Relaxed structures: amorphous Ge22Se47Te31

A learned potential made each cell by melting and quenching, and DFT then relaxed it at 0 K.

A cell of the glass, with its volume free (Ge22Se47Te31), relaxed in r2SCAN+rVV10:
100
Lattice="14.8464 0 0 0 14.8464 0 0 0 14.8464" pbc="T T T"
Te 2.996 11.418 0.214
Te 6.494 12.308 0.228
Se 1.827 8.141 0.432
Se 5.486 14.66 0.521
Ge 12.719 14.669 0.59
Se 13.031 2.167 0.706
Ge 0.778 10.244 0.861
Te 8.884 2.626 0.984
Se 0.813 4.499 1.258
Se 10.632 13.99 1.43
Ge 0.736 6.733 2.01
Se 14.214 13.519 2.038
Se 13.241 7.054 2.057
Se 11.388 10.565 2.082
Se 2.076 1.266 2.334
Se 7.973 11.992 2.281
Te 4.707 9.345 2.393
Se 4.211 4.082 2.884
Se 7.819 5.216 2.964
Ge 13.044 9.174 3.081
Se 8.237 1.362 3.214
Te 12.838 2.248 3.228
Se 0.235 10.387 3.179
Ge 14.844 0.596 3.294
Se 3.19 12.999 3.316
Ge 6.853 10.284 3.541
Se 2.051 7.185 3.944
Se 8.477 8.628 4.066
Ge 2.869 2.593 4.161
Ge 10.305 10.144 4.177
Ge 5.854 5.02 4.314
Ge 3.874 10.95 4.337
Ge 8.411 3.374 4.377
Se 0.93 3.504 5.185
Se 12.011 8.836 5.192
Se 5.377 7.131 5.272
Se 10.424 4.123 5.399
Te 9.714 12.353 5.43
Ge 2.656 14.062 5.371
Se 4.113 1.106 5.616
Se 5.914 11.086 5.581
Se 0.369 14.743 5.551
Ge 1.345 5.78 5.714
Te 12.383 12.989 5.696
Se 6.565 3.414 5.902
Se 2.181 10.521 5.966
Se 14.044 6.415 6.506
Se 9.128 0.831 6.748
Se 2.896 12.428 7.186
Ge 10.38 2.779 7.345
Se 2.948 5.847 7.417
Ge 6.209 7.017 7.527
Te 13.389 11.219 7.509
Te 8.565 8.104 7.632
Se 12.69 2.704 8.005
Te 6.013 13.527 8.086
Se 6.356 4.816 8.555
Te 4.329 8.37 8.718
Se 9.711 11.331 8.743
Ge 14.534 6.149 8.844
Te 4.451 2.26 9.014
Te 7.916 0.568 9.117
Te 1.426 4.162 9.095
Se 9.483 3.785 9.322
Se 0.424 8.347 9.431
Te 3.952 14.352 9.728
Se 11.858 14.421 9.665
Se 12.359 6.193 9.838
Ge 12.85 12.254 9.83
Ge 11.805 3.892 9.891
Ge 9.678 13.475 9.857
Te 6.146 9.995 10.178
Te 8.424 7.9 10.401
Te 3.524 11.228 10.603
Te 0.025 2.125 10.716
Se 0.17 12.277 10.801
Te 10.99 10.62 10.858
Te 6.487 5.522 11.055
Ge 3.599 5.805 11.179
Te 4.584 3.222 11.62
Te 1.24 8.06 11.87
Se 7.354 0.217 12.043
Se 12.101 2.91 12.037
Te 8.783 12.829 12.207
Se 14.619 6.123 12.695
Te 5.118 9.573 12.734
Te 4.938 14.36 12.864
Te 9.903 3.997 13.002
Te 1.299 2.258 13.138
Ge 14.595 12.692 13.104
Se 12.86 14.282 13.09
Se 10.949 7.738 13.506
Se 3.636 5.622 13.729
Ge 1.422 4.795 13.812
Te 6.849 7.653 13.989
Te 1.909 13.77 14.11
Se 13.787 10.751 14.28
Se 11.063 5.629 14.569
Se 9.344 0.345 14.746
Te 9.15 8.948 14.827

A cell of the glass, with its volume free (Ge22Se47Te31), relaxed in r2SCAN+rVV10:
100
Lattice="14.7481 0 0 0 14.7481 0 0 0 14.7481" pbc="T T T"
Se 3.567 1.673 0.06
Te 1.487 10.117 0.086
Se 12.802 1.028 0.34
Te 4.098 10.309 0.532
Se 1.243 13.886 0.882
Se 13.117 12.079 1.242
Te 12.407 9.57 1.343
Se 7.348 0.64 1.424
Ge 14.548 0.702 1.909
Se 0.885 2.793 2.002
Te 10.466 7.142 2.049
Se 4.552 12.468 2.032
Se 5.439 7.08 2.417
Se 9.53 12.412 2.508
Se 11.887 3.641 2.767
Ge 2.457 13.174 2.76
Se 4.568 3.131 2.896
Ge 10.853 10.53 3.154
Se 1.897 5.798 3.354
Te 12.594 5.998 3.37
Te 1.717 8.393 3.433
Ge 13.785 12.383 3.49
Ge 4.242 5.4 3.551
Ge 2.481 2.238 3.667
Se 9.394 8.678 3.792
Se 8.324 4.607 3.882
Se 13.723 14.726 4.001
Se 1.238 11.583 4.086
Te 7.581 12.152 4.123
Te 4.344 8.687 4.242
Se 3.267 0.094 4.274
Se 10.089 0.979 4.519
Ge 10.257 3.321 4.467
Se 12.299 11.225 4.945
Se 1.4 3.281 5.505
Se 6.429 1.641 5.66
Ge 6.914 3.968 5.686
Se 4.942 5.296 5.839
Ge 8.536 0.722 6.293
Se 11.334 4.207 6.371
Te 7.179 9.406 6.592
Te 8.497 12.906 6.594
Te 4.692 12.164 6.713
Se 14.313 5.769 6.869
Te 12.894 7.898 7.02
Te 9.754 8.025 7.019
Te 3.447 9.756 7.078
Se 1.743 14.257 7.116
Ge 1.529 1.844 7.402
Se 12.539 13.777 7.369
Te 1.922 6.443 7.698
Se 7.688 4.784 7.798
Se 1.093 10.385 7.979
Ge 9.8 3.713 8.081
Se 14.167 2.422 8.387
Te 12.611 11.549 8.599
Te 9.433 1.251 8.674
Te 3.538 2.705 8.888
Ge 6.525 8.521 8.907
Se 5.311 0.769 9.032
Ge 13.694 0.205 9.112
Ge 0.999 8.359 9.263
Se 5.081 6.664 9.356
Te 4.715 13.114 9.472
Te 1.255 13.876 9.613
Te 9.055 8.18 9.795
Se 11.048 4.716 9.864
Te 13.237 8.026 9.932
Se 5.656 10.08 10.474
Se 9.015 12.445 10.518
Ge 11.427 12.576 10.659
Ge 9.155 5.7 10.873
Se 7.43 4.081 11.047
Se 0.419 4.715 11.125
Ge 4.383 8.14 11.109
Te 12.23 0.24 11.249
Se 2.074 8.381 11.389
Te 2.878 4.306 11.78
Te 3.044 0.97 12.42
Se 12.268 11.321 12.54
Te 1.186 11.828 12.477
Se 6.738 0.763 12.608
Te 3.662 12.982 12.722
Se 13.771 8.14 12.814
Ge 8.963 11.867 12.842
Se 10.368 9.936 12.891
Ge 0.006 6.048 13.124
Se 9.507 6.107 13.199
Te 13.945 2.514 13.344
Ge 8.221 4.075 13.313
Te 5.02 7.533 13.588
Te 7.532 8.803 13.788
Se 9.927 2.54 13.86
Se 6.9 11.347 13.864
Se 10.196 13.611 13.969
Ge 8.583 0.58 14.136
Se 13.097 4.773 14.25
Te 2.373 5.652 14.258
Ge 5.912 1.773 14.628
Se 6.355 4.143 14.742

A cell of the glass, with its volume free (Ge22Se47Te31), relaxed in r2SCAN+rVV10:
100
Lattice="14.9244 0 0 0 14.9244 0 0 0 14.9244" pbc="T T T"
Se 8.846 6.374 0.043
Se 13.739 9.306 0.106
Se 12.264 12.595 0.244
Se 6.201 9.246 0.434
Se 13.888 1.245 0.591
Se 6.847 0.34 0.748
Ge 4.656 14.344 0.702
Te 10.767 7.163 1.521
Se 3.059 0.822 1.767
Se 3.065 8.659 1.816
Se 0.869 11.767 1.778
Te 4.546 11.981 1.797
Te 13.692 4.802 1.918
Te 11.052 4.071 2.02
Ge 3.952 6.48 1.956
Te 11.922 1.239 2.301
Ge 14.581 9.753 2.305
Se 2.266 4.849 2.552
Se 6.837 12.094 2.878
Se 0.926 7.874 2.986
Te 9.065 8.584 3.26
Se 5.704 3.451 3.37
Se 12.741 10.19 3.742
Te 5.909 6.244 3.788
Te 13.365 6.699 3.904
Ge 3.725 0.388 3.992
Se 5.964 8.988 4.105
Ge 3.603 3.861 4.27
Se 9.612 1.138 4.43
Te 13.678 1.612 4.458
Te 9.943 13.524 4.622
Se 6.036 0.437 4.651
Te 3.195 12.819 4.816
Ge 5.901 12.96 4.904
Se 2.397 1.972 5.147
Se 14.066 13.232 5.468
Ge 11.465 1.907 5.791
Te 9.918 8.225 5.875
Te 14.113 10.717 5.934
Te 14.896 5.487 6.019
Se 10.817 4.137 6.077
Te 3.952 5.603 6.198
Ge 5.553 9.653 6.284
Se 3.15 9.836 6.283
Ge 11.893 13.514 6.418
Te 7.858 6.587 6.748
Se 6.676 11.754 6.766
Te 6.161 2.996 7.244
Te 3.154 13.733 7.498
Te 12.607 5.195 7.59
Se 11.719 0.586 7.72
Te 2.128 4.029 7.838
Te 7.685 0.645 7.855
Se 11.521 11.719 7.909
Se 6.445 8.284 8.03
Ge 2.734 11.216 8.189
Se 0.507 10.974 8.838
Te 12.938 8.25 9.066
Se 14.642 1.264 9.22
Te 9.775 13.19 9.267
Se 0.151 13.672 9.312
Te 10.244 8.139 9.446
Se 1.299 7.838 9.525
Ge 2.219 5.636 9.847
Te 6.511 3.875 9.892
Se 4.286 10.545 9.893
Te 10.05 5.363 9.98
Ge 7.78 1.652 10.213
Se 3.489 1.092 10.273
Te 7.994 11.382 10.307
Se 4.399 6.426 10.452
Se 10.109 2.029 10.643
Ge 1.31 1.994 10.75
Ge 3.263 8.531 10.711
Te 12.496 4.773 11.14
Ge 13.985 12.95 11.352
Se 1.227 4.291 11.531
Se 12.227 11.308 11.502
Te 13.441 9.115 11.656
Se 6.86 0.099 11.795
Se 12.844 0.057 11.899
Se 6.783 7.739 12.171
Ge 3.358 0.781 12.621
Se 1.048 1.055 12.939
Se 0.727 12.269 12.932
Ge 10.031 2.588 12.967
Te 8.423 11.898 12.953
Se 2.963 8.905 13.056
Se 7.882 3.525 13.459
Se 11.694 4.22 13.492
Se 4.069 13.609 13.457
Ge 6.545 1.579 13.635
Se 4.414 2.587 13.712
Ge 5.003 7.911 13.782
Se 9.819 9.945 13.813
Ge 8.04 8.421 14.086
Ge 12.511 14.72 14.195
Te 10.047 0.515 14.56
Se 4.655 5.759 14.717
Ge 14.369 11.587 14.782

A cell of the glass, with its volume free (Ge22Se47Te31), relaxed in r2SCAN+rVV10:
100
Lattice="14.925 0 0 0 14.925 0 0 0 14.925" pbc="T T T"
Se 12.134 14.235 0.147
Se 12.505 5.862 0.726
Se 14.325 2.513 0.791
Te 4.819 3.595 0.763
Te 1.341 14.06 0.875
Se 9.59 8.801 0.996
Ge 5.4 8.32 1.134
Se 8.883 14.101 1.124
Ge 10.391 4.794 1.303
Se 10.491 2.461 1.782
Te 7.02 2.622 2.148
Se 6.606 6.512 2.158
Te 0.043 11.791 2.209
Te 7.461 12.296 2.236
Ge 12.737 2.374 2.566
Ge 14.673 5.326 2.613
Ge 9.39 10.591 2.588
Se 4.982 10.082 2.673
Ge 8.64 7.588 2.786
Te 3.791 5.26 2.915
Se 0.338 7.535 2.9
Se 1.676 3.924 3.009
Se 11.428 11.688 2.956
Te 12.97 9.553 3.078
Se 3.626 0.935 3.209
Ge 1.278 0.248 3.447
Se 9.929 5.715 3.44
Se 12.929 0.174 3.462
Se 13.181 4.124 4.099
Te 3.027 9.257 4.195
Se 8.621 9.272 4.434
Te 1.165 12.792 4.613
Te 6.417 3.357 4.706
Se 4.755 12.739 5
Ge 4.254 0.146 5.317
Se 8.71 13.093 5.422
Ge 0.991 1.677 5.605
Te 3.887 7.075 5.572
Ge 12.359 0.602 5.745
Se 10.324 1.807 5.657
Te 12.826 9.03 5.831
Te 0.458 7.799 5.961
Se 6.192 1.254 6.157
Se 2.073 3.738 6.174
Se 7.837 6.76 6.416
Ge 6.618 12.597 6.403
Se 12.111 13.384 6.737
Se 2.369 0.048 6.816
Se 13.972 1.811 6.963
Ge 9.856 13.71 7.424
Se 6.55 10.415 7.454
Te 6.447 5.164 7.851
Te 11.53 6.659 7.892
Te 9.253 8.146 7.991
Te 9.619 1.334 8.09
Te 3.048 11.638 8.46
Se 6.273 13.823 8.463
Te 2.458 2.984 8.633
Te 1.178 8.556 8.629
Te 0.312 11.487 8.803
Te 4.961 7.12 9.05
Ge 7.327 11.819 9.209
Se 9.685 12.119 9.206
Se 0.242 14.181 9.267
Se 13.222 3.941 9.744
Se 2.108 5.273 9.672
Se 5.553 2.151 9.967
Ge 11.394 5.443 10.163
Se 14.353 7.76 10.355
Se 9.243 4.467 10.512
Ge 14.861 5.419 10.617
Te 3.348 13.373 10.655
Te 7.667 0.81 10.941
Se 12.27 13.118 11.314
Se 7.049 11.167 11.447
Se 3.545 9.506 11.549
Ge 14.51 13.811 11.454
Te 5.928 6.253 11.565
Ge 4.726 11.56 11.945
Te 4.469 3.012 12.066
Se 11.784 6.779 12.123
Se 14.693 1.04 12.472
Ge 9.531 3.778 12.776
Te 1.07 12.124 12.877
Se 0.159 4.934 12.973
Ge 4.824 8.11 13.002
Te 3.151 0.793 13.134
Se 7.937 2.035 13.139
Se 11.71 2.942 13.134
Ge 12.769 5.042 13.411
Ge 12.147 12.38 13.548
Te 8.578 13.306 13.64
Se 10.092 11.261 13.784
Te 13.918 10.553 13.958
Se 6.659 9.07 14.167
Se 4.569 12.086 14.281
Te 5.336 14.491 14.407
Se 8.802 5.283 14.515
Ge 14.205 0.366 14.688
Se 3.515 7.442 14.889

A cell of the glass, with its volume free (Ge22Se47Te31), relaxed in r2SCAN+rVV10:
100
Lattice="15.0131 0 0 0 15.0131 0 0 0 15.0131" pbc="T T T"
Te 14.703 12.955 0.021
Ge 6.781 5.323 0.112
Te 1.409 9.126 0.146
Te 0.437 4.463 0.225
Te 13.688 2.377 0.279
Se 5.426 7.248 0.323
Se 8.992 13.293 0.992
Te 2.893 3.472 1.148
Te 2.45 0.709 1.344
Te 3.111 10.913 1.275
Se 6.434 3.494 1.633
Te 5.688 0.45 1.693
Te 11.929 5.985 1.658
Te 8.549 0.556 1.98
Se 7.412 9.911 2.102
Te 11.885 13.489 2.11
Se 5.414 13.006 2.27
Ge 6.081 8.007 2.466
Te 14.678 13.898 2.625
Se 14.077 6.673 2.816
Se 11.467 9.565 3.029
Se 11.359 3.716 3.281
Te 3.401 5.543 3.516
Ge 5.916 4.695 3.635
Se 7.498 6.481 3.563
Se 14.839 2.418 3.89
Te 3.937 8.375 3.894
Ge 12.355 11.58 3.867
Se 14.718 11.535 4.033
Ge 12.953 8.176 4.29
Ge 7.332 10.679 4.342
Se 8.474 12.762 4.371
Se 2.432 13.037 4.5
Ge 4.929 13.28 4.689
Ge 12.956 3.438 4.943
Se 3.276 1.831 5.175
Se 5.131 10.8 5.176
Se 11.452 6.738 5.564
Se 14.577 9.233 5.578
Ge 6.515 3.623 5.829
Te 10.309 0.666 5.919
Ge 1.031 2.072 5.887
Se 8.649 9.514 5.95
Ge 9.549 11.697 6.212
Se 11.883 11.937 6.182
Se 6.593 1.29 6.343
Se 8.779 4.133 6.389
Te 13.846 5.281 6.602
Ge 1.875 13.55 6.708
Se 11.98 2.391 6.855
Se 0.16 0.145 6.977
Se 8.413 6.355 7.041
Ge 4.366 1.157 7.165
Se 5.002 4.903 7.173
Se 1.021 3.967 7.301
Te 11.239 8.306 7.612
Se 4.023 13.884 7.714
Se 0.987 11.744 8.034
Se 8.773 12.598 8.245
Ge 10.241 14.475 8.238
Te 13.819 8.351 8.426
Ge 6.764 5.672 8.588
Se 3.991 2.424 9.151
Se 12.306 13.85 9.277
Se 2.261 8.088 9.478
Se 7.724 3.899 9.852
Se 5.965 7.5 9.871
Se 9.349 0.754 10.034
Ge 1.478 12.571 10.241
Te 12.348 6.91 10.425
Se 5.681 14.064 10.391
Se 1.59 14.915 10.396
Te 2.953 5.852 10.46
Ge 3.874 0.544 10.62
Te 0.602 4.484 10.624
Ge 11.439 0.229 11.02
Te 8.106 7.726 11.241
Se 12.702 2.256 11.259
Se 3.233 11.361 11.276
Ge 1.926 9.37 11.509
Te 10.874 10.606 11.56
Se 14.605 12.418 11.695
Ge 7.989 5.177 11.816
Te 14.371 9.881 11.775
Te 14.244 6.258 12.356
Te 8.046 11.739 12.532
Ge 6.005 14.671 12.692
Se 4.206 1.206 12.887
Te 14.442 1.313 12.871
Se 6.084 4.457 13.059
Se 8.002 0.829 13.217
Te 10.063 4.53 13.241
Se 11.491 14.244 13.214
Se 2.795 8.057 13.294
Ge 9.192 13.827 13.635
Te 10.38 9.422 13.943
Se 5.922 12.681 13.915
Te 12.646 8.035 14.567
Te 2.442 13.238 14.698
Se 9.057 6.083 14.992

A cell of the glass, with its volume free (Ge22Se47Te31), relaxed in r2SCAN+rVV10:
100
Lattice="14.8898 0 0 0 14.8898 0 0 0 14.8898" pbc="T T T"
Se 8.908 10.79 0.255
Ge 9.482 13.107 0.348
Te 3.145 2.186 0.451
Se 10.925 2.822 0.574
Ge 1.221 6.541 0.682
Te 3.812 8.798 0.883
Se 3.528 6.22 0.992
Te 0.216 4.065 1.189
Te 7.328 6.078 1.654
Se 12.686 11.196 1.7
Se 5.382 11.717 1.823
Se 2.011 13.247 2.087
Ge 6.505 3.687 2.221
Se 0.348 8.141 2.181
Se 13.543 0.074 2.429
Se 9.925 13.983 2.52
Te 8.928 10.069 2.75
Te 10.258 3.397 2.946
Ge 12.081 13.121 2.916
Ge 3.552 1.871 2.996
Se 13.446 4.692 3.076
Se 8.09 2.158 3.203
Ge 4.041 13.036 3.292
Ge 6.451 10.393 3.523
Ge 0.722 14.59 3.557
Se 5.111 0.229 3.701
Se 4.719 3.765 3.81
Ge 13.978 6.926 3.789
Se 5.311 8.308 3.86
Te 11.947 8.461 3.892
Se 1.419 1.949 4.004
Te 9.873 6.598 4.685
Te 2.399 5.79 4.849
Se 11.897 12.469 5.19
Se 12.648 1.507 5.37
Se 7.309 5.327 5.439
Se 3.895 11.899 5.389
Se 6.238 11.717 5.53
Ge 6.557 7.504 5.742
Se 0.635 13.599 5.708
Se 0.177 6.668 5.883
Te 8.833 8.874 5.933
Ge 13.244 14.22 6.083
Te 14.401 10.636 6.637
Te 8.639 0.156 6.655
Te 11.759 5.163 7.154
Ge 3.7 5.768 7.162
Se 4.65 3.574 7.423
Ge 12 1.713 7.671
Se 1.244 1.758 7.732
Se 5.131 7.601 7.684
Te 1.917 9.684 7.745
Te 12.687 8.809 7.784
Se 9.66 2.009 8.02
Se 9.324 12.988 7.982
Se 12.799 14.409 8.385
Te 9.508 5.862 8.638
Se 5.712 13.721 8.743
Ge 2.686 3.335 8.758
Se 7.561 10.041 8.792
Se 12.927 3.545 8.857
Se 2.08 5.633 8.902
Te 11.296 10.566 9.407
Ge 7.548 12.361 9.475
Ge 1.309 0.863 9.923
Te 6.555 2.16 9.861
Se 1.92 13.466 9.88
Te 1.122 8.831 10.154
Ge 4.195 13.251 10.509
Te 6.825 4.686 10.768
Te 7.431 8.403 10.793
Se 4.375 10.904 10.796
Se 2.845 2.363 10.928
Ge 10.693 6.266 10.931
Se 13.039 6.815 10.881
Te 13.211 11.666 10.943
Te 13.923 0.926 11.222
Se 8.306 0.945 11.266
Se 7.895 12.132 11.832
Te 4.099 7.561 11.93
Se 10.629 4.126 12.03
Se 9.614 8.097 12.065
Te 2.213 10.567 12.062
Ge 7.089 14.251 12.543
Se 4.702 14.431 12.527
Te 4.832 5.035 12.699
Se 12.938 10.186 13.041
Ge 13.496 6.242 13.148
Se 0.7 7.35 13.411
Te 14.008 3.687 13.533
Te 0.372 0.469 13.573
Te 5.691 8.908 13.773
Se 0.164 12.853 13.77
Se 11.251 13.741 13.76
Se 7.956 5.281 14.208
Ge 10.286 4.811 14.283
Ge 12.849 12.128 14.4
Te 5.805 2.468 14.839
Te 11.689 6.953 14.868
Se 7.636 14.546 14.851
